Relaxed surfaces of InRhTeO6 (P42nm)

Miller indices refer to the conventional cell with roughly a = 4.7 Å, c = 9.4 Å. A slab's termination, or an adsorbate's site, needn't be the most stable one. Unless it was free, the lattice is the bulk crystal's, which may come from another functional.

A (110) slab (8 In, 48 O, 8 Rh and 8 Te atoms), relaxed in r2SCAN:
72
Lattice="6.6538 0 0 0 9.4546 0 0 0 27.0701" pbc="T T F"
O 0 2.978 7.187
O 0 0.041 7.277
O 0 6.526 7.307
Te 0 1.592 8.425
O 2.001 1.638 8.431
O 4.653 1.638 8.431
In 0 4.723 8.391
Rh 0 7.918 8.533
In 3.327 0.051 8.594
Te 3.327 6.318 8.605
Rh 3.327 3.174 8.662
O 2.102 4.725 8.67
O 4.552 4.725 8.67
O 1.964 7.905 8.664
O 4.69 7.905 8.664
O 0 0.125 9.736
O 0 3.034 9.807
O 0 6.328 9.919
O 3.327 6.351 10.525
O 3.327 3.006 10.599
O 3.327 0.047 10.702
Rh 0 3.132 11.824
Te 0 6.297 11.837
In 0 9.453 11.814
O 1.381 1.607 11.883
Te 3.327 1.551 11.926
O 5.273 1.607 11.883
In 3.327 4.725 11.897
O 1.217 4.758 11.865
O 5.437 4.758 11.865
O 1.291 7.755 11.883
O 5.363 7.755 11.883
Rh 3.327 7.86 11.91
O 3.327 0.032 13.133
O 3.327 3.022 13.174
O 3.327 6.324 13.267
O 0 6.324 13.803
O 0 0.032 13.937
O 0 3.022 13.897
Te 0 1.551 15.144
O 1.946 1.607 15.187
O 4.708 1.607 15.187
Rh 3.327 3.132 15.247
In 0 4.725 15.173
O 2.11 4.758 15.205
O 4.544 4.758 15.205
Te 3.327 6.297 15.233
O 2.036 7.755 15.187
O 4.618 7.755 15.187
Rh 0 7.86 15.16
In 3.327 9.453 15.256
O 0 0.047 16.368
O 0 3.006 16.471
O 0 6.351 16.545
O 3.327 6.328 17.152
O 3.327 0.125 17.334
O 3.327 3.034 17.263
Rh 0 3.174 18.409
O 1.225 4.725 18.401
O 5.429 4.725 18.401
O 1.363 7.905 18.406
O 5.291 7.905 18.406
In 0 0.051 18.476
Te 0 6.318 18.465
Rh 3.327 7.918 18.537
O 1.326 1.638 18.639
Te 3.327 1.592 18.645
O 5.328 1.638 18.639
In 3.327 4.723 18.68
O 3.327 0.041 19.793
O 3.327 6.526 19.763
O 3.327 2.978 19.883

A (210) slab (10 In, 60 O, 10 Rh and 10 Te atoms), relaxed in r2SCAN with the first 36 atoms held:
90
Lattice="9.4546 0 0 0 10.5206 0 0 0 25.5474" pbc="T T F"
Te 1.592 1.052 10.761
In 4.742 1.052 10.761
Rh 7.878 1.052 10.761
O 1.621 2.904 11.378
O 7.772 2.987 11.406
O 4.788 3.056 11.429
O 3.044 7.772 11.643
O 6.348 7.799 11.561
O 0.061 7.748 11.713
In 0.015 4.208 11.813
Rh 3.151 4.208 11.813
Te 6.319 4.208 11.813
O 0.061 0.668 11.913
O 3.044 0.645 11.983
O 6.348 0.617 12.065
O 4.788 5.36 12.197
O 7.772 5.43 12.22
O 1.621 5.512 12.248
Te 1.592 7.364 12.865
In 4.742 7.364 12.865
Rh 7.878 7.364 12.865
O 1.621 9.216 13.482
O 7.772 9.299 13.51
O 4.788 9.369 13.533
O 3.044 3.563 13.748
O 6.348 3.591 13.665
O 0.061 3.54 13.817
In 0.015 0 13.917
Rh 3.151 0 13.917
Te 6.319 0 13.917
O 0.061 6.981 14.017
O 3.044 6.957 14.087
O 6.348 6.93 14.169
O 4.788 1.152 14.301
O 7.772 1.222 14.324
O 1.621 1.304 14.352
O 7.667 1.026 6.92
O 1.763 1.049 7
O 4.799 0.939 7.243
O 2.97 5.73 7.398
In 0.031 2.049 7.536
O 0.035 5.745 7.524
Rh 3.202 2.104 7.637
O 6.531 5.838 7.588
Te 6.316 2.048 7.705
O 4.845 3.325 7.839
O 1.623 3.422 7.885
O 7.785 3.37 7.928
In 4.716 5.327 8.533
Te 1.592 5.275 8.565
Rh 7.915 5.292 8.7
O 1.643 7.198 9.254
O 3.061 1.521 9.511
O 6.363 1.461 9.49
O 7.969 7.012 9.539
O 4.667 7.187 9.518
O 0.052 1.432 9.584
Te 6.326 8.323 9.7
In 0.052 8.429 9.72
O 0.112 4.755 9.778
Rh 3.184 8.398 9.811
O 3.041 4.816 9.857
O 6.323 4.796 9.971
O 7.851 9.682 10.041
O 1.653 9.771 10.015
O 4.778 9.562 10.12
Te 1.587 3.134 15.039
Rh 7.902 3.181 14.973
In 4.719 3.121 15.075
O 7.91 5.064 15.443
O 4.709 5.215 15.47
O 1.645 5.046 15.678
O 3.084 9.889 15.847
O 6.371 9.933 15.758
Rh 3.185 6.345 15.94
O 0.15 9.783 15.872
In 0.031 6.295 15.998
Te 6.297 6.288 15.999
O 2.966 2.746 16.234
O 0.048 2.794 16.16
O 6.501 2.844 16.163
O 4.73 7.508 16.433
O 7.91 7.62 16.534
O 1.654 7.486 16.698
Rh 7.992 9.487 17.043
Te 1.623 9.352 17.092
In 4.794 9.504 17.182
O 0.095 9.258 18.267
O 6.546 9.51 18.255
O 2.988 9.42 18.359

A (100) slab (6 In, 36 O, 6 Rh and 6 Te atoms), relaxed in r2SCAN:
54
Lattice="4.705 0 0 0 9.4546 0 0 0 28.0465" pbc="T T F"
O 0.69 1.737 7.129
O 0.764 7.638 7.082
O 0.887 4.763 7.308
In 0.073 0.02 7.991
Rh 0.018 3.202 8.171
Te 0.145 6.3 8.23
O 3.615 1.603 8.991
O 3.782 4.841 8.981
O 3.735 7.813 8.951
O 1.443 0.017 9.645
O 1.341 3.067 9.634
O 1.42 6.353 9.614
Te 2.348 1.566 10.441
Rh 2.409 7.895 10.487
In 2.41 4.726 10.558
O 3.253 0.071 11.312
O 3.315 3.003 11.34
O 3.419 6.368 11.435
O 1.027 1.616 11.893
O 0.909 4.787 12.022
O 0.992 7.762 11.99
In 0.03 0.008 12.825
Rh 0.022 3.143 12.838
Te 0.034 6.322 12.866
O 3.833 4.786 13.669
O 3.794 7.776 13.746
O 3.731 1.609 13.773
O 1.442 3.049 14.301
O 1.379 6.337 14.274
O 1.48 0.059 14.377
Te 2.387 1.595 15.18
In 2.382 4.735 15.222
Rh 2.374 7.87 15.209
O 3.261 0.06 16.024
O 3.345 3.035 16.056
O 3.379 6.344 16.153
O 1.066 1.641 16.612
O 0.9 4.798 16.734
O 0.962 7.731 16.707
In 0.057 9.453 17.489
Rh 0.056 3.168 17.559
Te 4.7 6.293 17.605
O 3.773 1.626 18.433
O 3.796 4.745 18.402
O 3.693 7.795 18.412
O 1.43 0.114 19.066
O 1.382 3.086 19.096
O 1.263 6.33 19.056
Te 2.498 1.573 19.816
Rh 2.37 7.929 19.875
In 2.425 4.747 20.056
O 3.239 0.036 20.739
O 3.043 6.465 20.917
O 3.117 2.91 20.964

A (101) slab (6 In, 36 O, 6 Rh and 6 Te atoms), relaxed in r2SCAN with the first 18 atoms held:
54
Lattice="4.705 0 0 0 10.5606 0 0 0 25.8144" pbc="T T F"
O 1.38 2.972 11.382
O 0.972 8.252 11.382
In 2.352 1.101 11.537
In 0 6.381 11.537
O 3.794 4.456 11.596
O 3.263 9.736 11.596
O 0.858 0.477 12.895
Rh 2.352 3.909 12.934
O 1.494 5.757 12.895
Rh 0 9.189 12.934
O 3.325 2.106 13.123
O 3.733 7.386 13.123
O 0.911 3.171 14.178
O 1.442 8.451 14.178
Te 0 1.465 14.346
Te 2.352 6.745 14.346
O 3.211 4.992 14.432
O 3.846 10.273 14.432
O 1.643 5.054 7.245
O 0.709 10.334 7.245
O 3.301 1.382 7.406
In 2.479 3.198 7.446
O 3.756 6.662 7.406
In 4.579 8.478 7.446
Rh 4.587 0.77 8.659
O 0.869 2.562 8.664
Rh 2.47 6.051 8.659
O 1.483 7.843 8.664
O 3.503 4.323 8.884
O 3.554 9.603 8.884
O 1.038 5.256 10.001
O 1.315 10.536 10.001
Te 0.057 3.595 10.138
Te 2.295 8.875 10.138
O 3.816 1.893 10.198
O 3.242 7.173 10.198
O 1.355 0.878 15.608
O 0.997 6.159 15.608
O 3.749 2.376 15.759
In 0.018 4.282 15.766
O 3.308 7.657 15.759
In 2.335 9.562 15.766
Rh 2.346 1.825 17.212
O 1.44 3.648 17.21
Rh 0.006 7.105 17.212
O 0.913 8.928 17.21
O 3.362 0.06 17.305
O 3.695 5.341 17.305
O 1.061 1.015 18.394
O 1.292 6.295 18.394
O 3.318 2.792 18.5
O 3.74 8.072 18.5
Te 2.401 4.682 18.563
Te 4.657 9.962 18.563
